Relaxed structures: I-42d CuAlS2(110) on Cc Ga2Se3(010)

1 cell of CuAlS2(110) on 1 of Ga2Se3(010), with [1-1-1] along [001]; the film is strained by +4.2% and +3.7% in the plane and −2.9% along its normal. The learned potential PET-MAD placed the film on the substrate, for up to three pairs of terminations. DFT then relaxed up to 6 Å on each side of the interface, with the rest of the substrate held and the rest of the film rigid, and the same atoms of each slab alone.

The interface (10 Al, 10 Cu, 16 Ga, 20 S and 24 Se atoms), relaxed in r2SCAN+rVV10:
80
Lattice="6.6577 0 0 -2.1419 6.3271 0 0 0 53.76" pbc="T T F"
Se 2.2 5.337 6.888
Se 0.116 2.292 7.04
Ga 6.29 0.073 7.495
Se 3.291 2.235 8.873
Ga 5.602 2.98 8.976
Ga 1.281 6.078 8.956
Se -1.085 5.409 9.161
Ga 2.27 3.164 10.899
Se 0.042 2.112 10.989
Se 2.345 5.493 10.972
Se 3.365 2.11 12.833
Ga 5.58 3.166 12.897
Se -0.95 5.497 12.853
Se 2.21 5.426 14.715
Ga 4.553 6.135 14.79
Se -0.048 2.263 14.937
Ga 2.296 2.971 14.862
Ga 3.322 0.002 16.755
Se 3.45 2.333 16.799
Se -1.035 5.274 16.819
Ga 6.651 0.002 18.73
Se 0.121 2.333 18.686
Se 2.294 5.274 18.666
Se 3.281 2.263 20.548
Ga 5.624 2.971 20.623
Ga 1.225 6.135 20.695
Se -1.119 5.426 20.77
Ga 2.251 3.166 22.588
Se 2.379 5.497 22.632
Se 0.036 2.11 22.652
Se 3.367 2.118 24.504
Se -0.943 5.499 24.513
Ga -1.072 3.172 24.562
Se 2.224 5.445 26.385
Ga 2.276 2.998 26.514
Ga 4.58 6.128 26.463
Se -0.049 2.263 26.6
Se 3.476 2.329 28.442
Se -1.03 5.312 28.5
Ga 1.223 6.276 28.478
S -0.022 2.201 30.318
Cu 2.135 3.06 30.346
S 2.291 5.415 30.31
Al 4.425 6.284 30.401
S 3.37 2.266 32.149
Al 5.551 3.033 32.112
S -1.071 5.349 32.112
Cu 1.117 6.239 32.136
S 0.04 2.268 33.93
Al 2.206 3.05 33.946
Cu 4.452 6.239 33.942
S 2.254 5.359 33.962
S 3.326 2.199 35.738
Cu 5.518 3.074 35.757
S -1.029 5.432 35.78
Al 1.136 6.219 35.757
S -0.005 2.2 37.592
Cu 2.189 3.07 37.566
S 2.3 5.43 37.55
Al 4.464 6.22 37.573
S 3.37 2.269 39.405
Al 5.535 3.055 39.382
S -1.073 5.362 39.363
Cu 1.118 6.237 39.381
S 0.043 2.267 41.175
Al 2.206 3.056 41.198
S 2.253 5.363 41.217
Cu 4.447 6.233 41.191
S 3.361 2.175 42.961
S -1.032 5.435 43.004
Al 1.147 6.19 43.024
Cu 5.529 3.087 43.125
S 2.348 5.399 44.792
Al 4.488 6.265 44.831
S 0.132 2.22 44.873
Cu 2.562 3.039 44.951
Al 5.104 3.213 45.978
Cu 3 0.174 46.101
S -1.088 5.34 46.566
S 3.405 2.228 46.885

The strained slab of I-42d CuAlS2(110) alone (10 Al, 10 Cu and 20 S atoms), relaxed in r2SCAN+rVV10:
40
Lattice="6.6577 0 0 -2.1419 6.3271 0 0 0 30.24" pbc="T T F"
S 2.317 5.396 6.702
S -0.017 2.187 7.003
Cu 1.944 3.329 7.457
Al 6.185 0.05 7.58
Cu 1.444 6.208 8.629
S -0.944 5.383 8.711
S 3.42 2.244 8.801
Al 5.566 3.092 8.752
Cu 4.495 6.241 10.495
S 0.046 2.279 10.58
Al 2.225 3.035 10.577
S 2.285 5.346 10.627
S 3.333 2.203 12.379
Cu 5.525 3.078 12.398
S -1.023 5.436 12.421
Al 1.142 6.223 12.399
S 0.002 2.204 14.233
Cu 2.196 3.074 14.207
S 2.307 5.434 14.192
Al 4.471 6.224 14.214
S 3.377 2.273 16.046
Al 5.542 3.059 16.023
S -1.067 5.366 16.004
Cu 1.125 6.242 16.023
S 0.049 2.271 17.816
Al 2.213 3.06 17.839
Cu 4.453 6.237 17.832
S 2.26 5.367 17.858
S 3.367 2.179 19.603
S -1.025 5.439 19.646
Al 1.154 6.194 19.665
Cu 5.536 3.091 19.766
S 2.355 5.403 21.433
S 0.139 2.224 21.514
Al 4.494 6.269 21.472
Cu 2.568 3.043 21.592
Al 5.111 3.217 22.619
Cu 3.006 0.178 22.742
S -1.081 5.344 23.207
S 3.412 2.232 23.526
